Relaxed point defects in MgZnO2 (Pna21)

Each is one defect in a periodic cell, named by the atoms that it adds and removes. Nearby atoms may have rearranged, and its site needn't be the most stable one. Unless it was free, the lattice is the bulk crystal's, which may come from another functional.

Cu in place of one Mg atom (CuMg15O32Zn16, charge -1), loosely relaxed in r2SCAN:
64
Lattice="-5.6446 -6.4948 5.1533 5.6446 -6.4948 5.1533 -5.6446 6.4948 5.1533" pbc="T T T"
O 0.483 -2.442 2.004
Mg -0.482 -0.818 2.541
O -3.14 -5.651 4.52
O -0.473 -0.815 4.527
O 2.325 -5.673 4.572
O -0.464 -4.062 4.579
O -3.277 -2.439 4.554
O -3.292 0.83 4.575
Cu -5.022 -5.945 5.108
Mg 0.464 -5.681 5.165
Mg 3.336 -4.093 5.155
Mg -2.336 -4.038 5.173
Zn -5.173 -2.479 5.156
Zn 0.473 -2.428 5.154
Zn -2.349 -0.808 5.15
Mg -5.155 0.801 5.169
Mg -2.327 2.431 5.162
Zn -5.165 4.073 5.163
O 0.479 -8.926 7.149
O 0.463 -5.7 7.138
O -2.343 -4.036 7.142
O 3.279 -4.049 7.126
O 0.473 -2.414 7.145
O -2.352 -0.822 7.138
O -5.18 0.789 7.14
O -2.348 2.44 7.13
O -2.333 -7.339 7.16
O 3.276 -7.328 7.156
O -5.169 -2.405 7.15
O -5.166 -5.698 7.256
Mg -3.294 -8.943 7.746
Mg 2.339 -8.945 7.74
Mg -0.471 -7.321 7.745
Zn -3.282 -5.689 7.712
Zn 2.359 -5.683 7.739
Zn -6.101 -4.064 7.688
Zn -0.458 -4.05 7.747
Mg -3.304 -2.431 7.738
Mg -6.136 -0.814 7.747
Mg -0.474 -0.786 7.736
Zn -3.284 0.811 7.737
Zn -6.114 2.428 7.742
O -0.479 -10.539 9.705
O -3.28 -8.963 9.716
O -0.448 -7.296 9.712
O -3.257 -5.679 9.722
O -6.125 -4.064 9.705
O -0.452 -4.088 9.732
O -8.923 -2.468 9.697
O -3.311 -2.474 9.704
O -0.582 -0.922 9.672
O -6.103 -0.805 9.715
Mg -5.152 -5.685 10.223
Zn -2.34 -7.322 10.306
Mg -2.325 -4.061 10.301
Zn -5.19 -2.448 10.317
Zn -8.016 -0.819 10.319
Zn -2.4 -0.82 10.318
O -5.173 -5.705 12.197
O -2.35 -7.329 12.295
O -2.347 -4.042 12.269
Mg -3.305 -8.933 12.88
Zn -3.312 -5.683 12.877
Zn -6.078 -4.099 12.918

Cu in place of one Mg atom (CuMg15O32Zn16, charge +1, atomic moments summing to 1.9 μB), relaxed in r2SCAN:
64
Lattice="-5.6446 -6.4948 5.1533 5.6446 -6.4948 5.1533 -5.6446 6.4948 5.1533" pbc="T T T"
O 0.475 -2.419 1.973
Mg -0.498 -0.827 2.547
O -3.295 -2.45 4.544
O -0.459 -0.787 4.517
O -3.272 -5.666 4.578
O 2.343 -5.67 4.552
O -0.461 -4.062 4.559
O -3.293 0.827 4.565
Cu -5.112 -5.693 5.119
Mg 0.479 -5.677 5.149
Zn 0.47 -2.426 5.15
Zn -2.351 -0.806 5.146
Mg -5.164 0.813 5.141
Mg -2.338 2.436 5.143
Mg 3.288 -4.08 5.158
Mg -2.316 -4.03 5.154
Zn -5.166 -2.43 5.152
Zn -5.167 4.052 5.153
O -5.173 -5.688 7.037
O 0.464 -8.929 7.146
O -2.36 -7.322 7.135
O 3.284 -7.318 7.132
O 0.461 -5.697 7.125
O 3.295 -4.052 7.122
O -2.361 -4.042 7.118
O -5.176 -2.429 7.127
O 0.462 -2.408 7.149
O -2.345 -0.823 7.14
O -5.179 0.799 7.112
O -2.341 2.451 7.125
Mg -3.306 -8.936 7.734
Mg 2.339 -8.93 7.725
Mg -0.486 -7.309 7.721
Zn -3.258 -5.678 7.718
Zn 2.349 -5.684 7.733
Zn -0.466 -4.057 7.718
Zn -6.122 -4.039 7.729
Mg -3.306 -2.43 7.722
Mg -6.125 -0.808 7.719
Mg -0.486 -0.797 7.722
Zn -3.294 0.813 7.716
Zn -6.106 2.434 7.725
O -0.451 -10.631 9.731
O -3.276 -8.95 9.706
O -0.47 -7.312 9.697
O -3.298 -5.671 9.69
O -6.106 -4.08 9.7
O -0.473 -4.052 9.712
O -8.939 -2.439 9.69
O -3.29 -2.448 9.696
O -6.108 -0.8 9.695
O -0.479 -0.739 9.744
Zn -2.361 -7.306 10.303
Mg -5.157 -5.688 10.307
Mg -2.343 -4.06 10.3
Zn -5.178 -2.437 10.304
Zn -7.978 -0.839 10.312
Zn -2.41 -0.805 10.311
O -2.355 -7.315 12.295
O -5.167 -5.698 12.278
O -2.358 -4.049 12.278
Mg -3.307 -8.933 12.866
Zn -3.277 -5.682 12.865
Zn -6.104 -4.072 12.854

Cu in place of one Mg atom (CuMg15O32Zn16, charge +3, atomic moments summing to 1.9 μB), relaxed in r2SCAN:
64
Lattice="-5.6446 -6.4948 5.1533 5.6446 -6.4948 5.1533 -5.6446 6.4948 5.1533" pbc="T T T"
O 0.473 -2.431 1.969
Mg -0.496 -0.841 2.56
O 2.368 -5.68 4.55
O -3.293 -2.436 4.542
O -0.464 -0.799 4.528
O -3.378 -5.694 4.568
O -0.475 -4.071 4.557
O -3.283 0.822 4.558
Mg 0.489 -5.68 5.146
Mg 3.304 -4.07 5.146
Mg -2.344 -4.035 5.146
Mg -5.16 0.812 5.137
Mg -2.326 2.436 5.148
Cu -5.166 -5.681 5.168
Zn -5.149 -2.398 5.16
Zn 0.464 -2.434 5.15
Zn -2.349 -0.807 5.153
Zn -5.148 4.031 5.161
O 0.461 -8.927 7.133
O -2.374 -7.311 7.121
O 3.289 -7.307 7.121
O -5.171 -5.677 7.057
O 0.472 -5.69 7.134
O -2.359 -4.056 7.114
O 3.302 -4.066 7.117
O -5.18 -2.429 7.124
O 0.456 -2.427 7.135
O -2.35 -0.815 7.136
O -5.171 0.809 7.122
O -2.335 2.442 7.141
Mg -3.304 -8.935 7.733
Mg 2.337 -8.926 7.716
Mg -0.495 -7.31 7.712
Zn -3.249 -5.679 7.737
Zn 2.353 -5.684 7.739
Zn -0.47 -4.059 7.724
Zn -6.13 -4.021 7.739
Mg -3.304 -2.435 7.717
Mg -6.134 -0.806 7.715
Mg -0.476 -0.798 7.694
Zn -3.291 0.812 7.724
Zn -6.105 2.435 7.732
O -0.398 -10.613 9.718
O -3.282 -8.948 9.713
O -0.479 -7.312 9.699
O -3.29 -5.673 9.691
O -6.096 -4.069 9.69
O -0.468 -4.046 9.705
O -8.935 -2.443 9.691
O -3.277 -2.431 9.701
O -6.13 -0.793 9.702
O -0.424 -0.751 9.739
Zn -2.367 -7.306 10.311
Mg -5.156 -5.687 10.295
Mg -2.342 -4.058 10.308
Zn -5.175 -2.432 10.303
Zn -7.993 -0.842 10.311
Zn -2.387 -0.807 10.317
O -2.368 -7.308 12.297
O -5.169 -5.69 12.264
O -2.355 -4.06 12.297
Zn -3.3 -5.685 12.848
Zn -6.095 -4.07 12.84
Mg -3.308 -8.941 12.859

Cu in place of one Mg atom (CuMg15O32Zn16, charge -3), relaxed in r2SCAN:
64
Lattice="-5.6446 -6.4948 5.1533 5.6446 -6.4948 5.1533 -5.6446 6.4948 5.1533" pbc="T T T"
O 0.485 -2.434 1.987
Mg -0.485 -0.82 2.523
O -3.281 -2.449 4.527
O -0.479 -0.815 4.505
O 2.32 -5.666 4.559
O -0.488 -4.073 4.567
O -3.297 0.831 4.561
Mg 0.462 -5.681 5.143
Mg -2.37 -4.069 5.142
Mg 3.318 -4.084 5.14
Zn -5.175 -2.45 5.14
Zn 0.457 -2.432 5.144
Zn -2.351 -0.815 5.143
Mg -5.156 0.812 5.147
Mg -2.337 2.435 5.135
Zn -5.173 4.077 5.141
Cu -5.167 -5.654 5.241
O 0.486 -8.908 7.124
O -2.334 -7.345 7.143
O 3.282 -7.333 7.141
O 0.459 -5.704 7.109
O -2.348 -4.028 7.11
O 3.275 -4.036 7.107
O -5.16 -2.389 7.137
O 0.474 -2.403 7.134
O -2.339 -0.823 7.134
O -5.184 0.79 7.113
O -2.365 2.449 7.094
O -5.166 -5.692 7.326
Mg -3.299 -8.943 7.728
Mg 2.339 -8.941 7.718
Mg -0.474 -7.317 7.72
Zn -3.264 -5.687 7.706
Zn 2.358 -5.684 7.72
Zn -6.109 -4.039 7.693
Zn -0.459 -4.049 7.724
Mg -3.297 -2.427 7.718
Mg -6.138 -0.805 7.725
Mg -0.465 -0.775 7.733
Zn -3.286 0.813 7.722
Zn -6.117 2.433 7.727
O -0.528 -10.467 9.642
O -3.295 -8.964 9.693
O -0.45 -7.272 9.681
O -3.26 -5.669 9.718
O -6.132 -4.06 9.707
O -0.464 -4.09 9.714
O -8.928 -2.47 9.673
O -3.296 -2.465 9.68
O -0.525 -0.882 9.663
O -6.106 -0.797 9.687
O -8.846 0.817 9.652
Mg -5.156 -5.689 10.193
Zn -2.343 -7.324 10.288
Mg -2.328 -4.054 10.288
Zn -5.181 -2.436 10.293
Zn -8.029 -0.812 10.297
Zn -2.357 -0.805 10.296
O -5.181 -5.704 12.165
O -2.356 -4.036 12.249
O -2.345 -7.335 12.276
Mg -3.309 -8.926 12.863
Zn -3.321 -5.687 12.862
Zn -6.088 -4.085 12.856

Cu in place of one Mg atom (CuMg15O32Zn16, charge +2, atomic moments summing to 2.8 μB), relaxed in r2SCAN:
64
Lattice="-5.6446 -6.4948 5.1533 5.6446 -6.4948 5.1533 -5.6446 6.4948 5.1533" pbc="T T T"
O 0.476 -2.425 1.967
Mg -0.5 -0.844 2.563
O 2.364 -5.675 4.549
O -3.297 -2.442 4.541
O -0.458 -0.795 4.526
O -3.375 -5.687 4.574
O -0.481 -4.073 4.559
O -3.286 0.825 4.56
Mg 0.489 -5.675 5.147
Mg 3.296 -4.072 5.147
Zn 0.465 -2.437 5.149
Zn -2.35 -0.804 5.149
Mg -5.157 0.813 5.139
Mg -2.332 2.431 5.147
Cu -5.168 -5.682 5.17
Mg -2.339 -4.03 5.152
Zn -5.153 -2.398 5.159
Zn -5.15 4.027 5.155
O 0.462 -8.924 7.137
O -2.371 -7.313 7.125
O 3.294 -7.315 7.12
O -5.17 -5.682 7.066
O 0.467 -5.697 7.123
O -2.366 -4.052 7.115
O 3.307 -4.058 7.11
O -5.178 -2.428 7.128
O 0.465 -2.421 7.141
O -2.341 -0.823 7.141
O -5.176 0.802 7.113
O -2.333 2.449 7.133
Mg -3.305 -8.936 7.734
Mg 2.337 -8.922 7.721
Mg -0.491 -7.304 7.715
Zn -3.247 -5.677 7.74
Zn 2.352 -5.684 7.731
Zn -0.466 -4.062 7.714
Zn -6.13 -4.024 7.741
Mg -3.301 -2.431 7.72
Mg -6.129 -0.802 7.718
Mg -0.475 -0.804 7.696
Zn -3.293 0.811 7.713
Zn -6.105 2.432 7.727
O -0.406 -10.613 9.718
O -3.278 -8.948 9.708
O -0.479 -7.309 9.696
O -3.293 -5.67 9.7
O -6.098 -4.072 9.699
O -0.472 -4.052 9.707
O -8.931 -2.443 9.691
O -3.28 -2.438 9.699
O -6.128 -0.79 9.699
O -0.426 -0.752 9.735
Zn -2.365 -7.308 10.311
Mg -5.158 -5.689 10.299
Mg -2.339 -4.056 10.311
Zn -5.176 -2.429 10.301
Zn -7.99 -0.84 10.31
Zn -2.391 -0.805 10.31
O -2.364 -7.311 12.304
O -5.169 -5.692 12.269
O -2.364 -4.056 12.295
Zn -3.293 -5.684 12.849
Zn -6.098 -4.067 12.838
Mg -3.305 -8.945 12.863

Cu in place of one Mg atom (CuMg39O80Zn40, atomic moments summing to 1 μB), relaxed in r2SCAN:
160
Lattice="0 12.9897 0 5.6446 6.4948 -10.3067 -11.2892 6.4948 -5.1533" pbc="T T T"
O -2.34 12.158 -13.475
O -5.145 13.744 -13.485
O -2.348 15.448 -13.479
O -5.173 17.046 -13.481
O -2.357 18.663 -13.47
O -5.183 20.273 -13.49
O -2.364 21.944 -13.493
O -5.179 23.542 -13.478
Mg -3.313 10.561 -12.88
Mg -6.136 12.162 -12.9
Mg -0.475 12.175 -12.884
Zn -3.268 13.8 -12.886
Zn -6.09 15.39 -12.916
Zn -0.459 15.43 -12.882
Mg -3.31 17.052 -12.882
Mg -6.129 18.656 -12.894
Mg -0.49 18.677 -12.883
Zn -3.294 20.302 -12.885
Zn -6.119 21.907 -12.882
Zn -0.471 21.925 -12.893
O -0.481 8.92 -10.902
O -3.293 10.54 -10.91
O 2.369 10.521 -10.914
O -6.114 12.189 -10.923
O -0.459 12.186 -10.912
O -3.285 13.81 -10.894
O 2.357 13.807 -10.9
O -6.11 15.403 -10.913
O -0.47 15.403 -10.892
O -3.292 17.039 -10.909
O 2.342 17.021 -10.914
O -6.112 18.685 -10.918
O -0.47 18.688 -10.908
O -3.296 20.314 -10.894
O 2.335 20.311 -10.906
O -6.115 21.904 -10.893
Mg -2.343 8.934 -10.306
Mg 3.334 8.904 -10.321
Zn 0.477 10.545 -10.315
Zn -5.183 10.556 -10.309
Zn -8.001 12.176 -10.318
Zn -2.352 12.172 -10.309
Zn 3.294 12.165 -10.319
Mg -5.156 13.794 -10.321
Mg 0.49 13.796 -10.309
Mg -7.977 15.424 -10.319
Mg -2.34 15.425 -10.316
Mg 3.305 15.419 -10.311
Zn -5.185 17.044 -10.314
Zn 0.455 17.044 -10.305
Zn -8.001 18.673 -10.313
Zn -2.362 18.677 -10.305
Zn 3.224 18.672 -10.295
Mg -5.163 20.295 -10.308
Mg 0.474 20.306 -10.311
Mg -7.982 21.918 -10.309
O 3.279 5.662 -8.313
O 0.462 7.294 -8.338
O -2.356 8.949 -8.334
O 3.303 8.929 -8.346
O -8.002 8.951 -8.337
O -5.178 10.57 -8.318
O 0.48 10.566 -8.324
O -7.998 12.171 -8.326
O -2.352 12.163 -8.32
O 3.293 12.158 -8.326
O -5.182 13.788 -8.346
O 0.465 13.787 -8.335
O -8.006 15.446 -8.342
O -2.361 15.445 -8.342
O 3.284 15.437 -8.34
O -5.184 17.063 -8.322
O 0.466 17.066 -8.318
O -8.004 18.671 -8.316
O -2.356 18.662 -8.316
O -5.181 20.285 -8.334
Zn -3.29 7.312 -7.733
Zn 2.352 7.307 -7.73
Zn -6.116 8.933 -7.725
Zn -0.465 8.937 -7.735
Mg 2.349 10.542 -7.741
Mg -8.952 10.562 -7.736
Mg -3.31 10.558 -7.732
Mg -6.132 12.18 -7.735
Mg -0.482 12.172 -7.74
Zn -8.938 13.804 -7.736
Zn -3.289 13.803 -7.744
Zn 2.358 13.793 -7.736
Zn -6.115 15.423 -7.735
Zn -0.47 15.427 -7.741
Mg 2.331 17.041 -7.727
Mg -8.955 17.057 -7.739
Mg -3.314 17.052 -7.738
Mg -6.134 18.677 -7.735
Mg -0.488 18.676 -7.73
Zn -8.944 20.311 -7.733
O 2.358 4.041 -5.759
O -0.468 5.701 -5.759
O -3.291 10.542 -5.758
O 2.355 10.539 -5.762
O -8.927 10.561 -5.764
O -6.115 12.203 -5.762
O -0.468 12.194 -5.77
O -3.296 13.815 -5.751
O -3.294 17.036 -5.765
O -8.945 17.056 -5.763
O -6.113 18.694 -5.762
O -3.292 7.321 -5.741
O 2.349 7.322 -5.741
O -8.893 7.366 -5.731
O -6.107 8.929 -5.735
O -0.468 8.923 -5.742
O -8.94 13.832 -5.746
O 2.354 13.815 -5.747
O -6.12 15.421 -5.745
O -0.468 15.411 -5.749
Zn 0.468 4.062 -5.164
Zn -2.358 5.68 -5.156
Cu -10.748 7.207 -5.201
Mg -5.16 7.314 -5.155
Mg 0.483 7.31 -5.155
Mg -2.337 8.933 -5.158
Zn -10.82 10.53 -5.167
Zn -5.18 10.571 -5.152
Zn 0.464 10.564 -5.152
Zn -8.005 12.197 -5.155
Zn -2.355 12.179 -5.159
Mg -10.805 13.796 -5.157
Mg -5.163 13.811 -5.16
Mg 0.486 13.799 -5.167
Mg -7.988 15.44 -5.159
Mg -2.339 15.425 -5.171
Zn -10.831 17.049 -5.154
Zn -5.181 17.056 -5.153
Zn -7.998 18.683 -5.151
Mg -7.969 8.974 -5.139
O -5.167 4.073 -3.165
O 0.474 4.077 -3.178
O -2.353 5.667 -3.166
O -5.177 7.294 -3.182
O 0.46 7.295 -3.182
O -2.357 8.95 -3.184
O -5.176 10.576 -3.163
O 0.461 10.583 -3.154
O -2.361 12.17 -3.167
O -5.188 13.79 -3.189
O 0.468 13.781 -3.196
O -2.356 15.438 -3.202
Zn -0.464 2.435 -2.6
Mg -3.299 4.052 -2.579
Mg -0.484 5.678 -2.581
Zn -3.284 7.308 -2.586
Zn -0.468 8.936 -2.582
Mg -3.309 10.558 -2.58
Mg -0.5 12.195 -2.574
Zn -3.297 13.811 -2.592
O -0.449 2.401 -0.629
O -0.46 5.689 -0.609
O -0.471 8.917 -0.591
O -0.536 12.185 -0.58
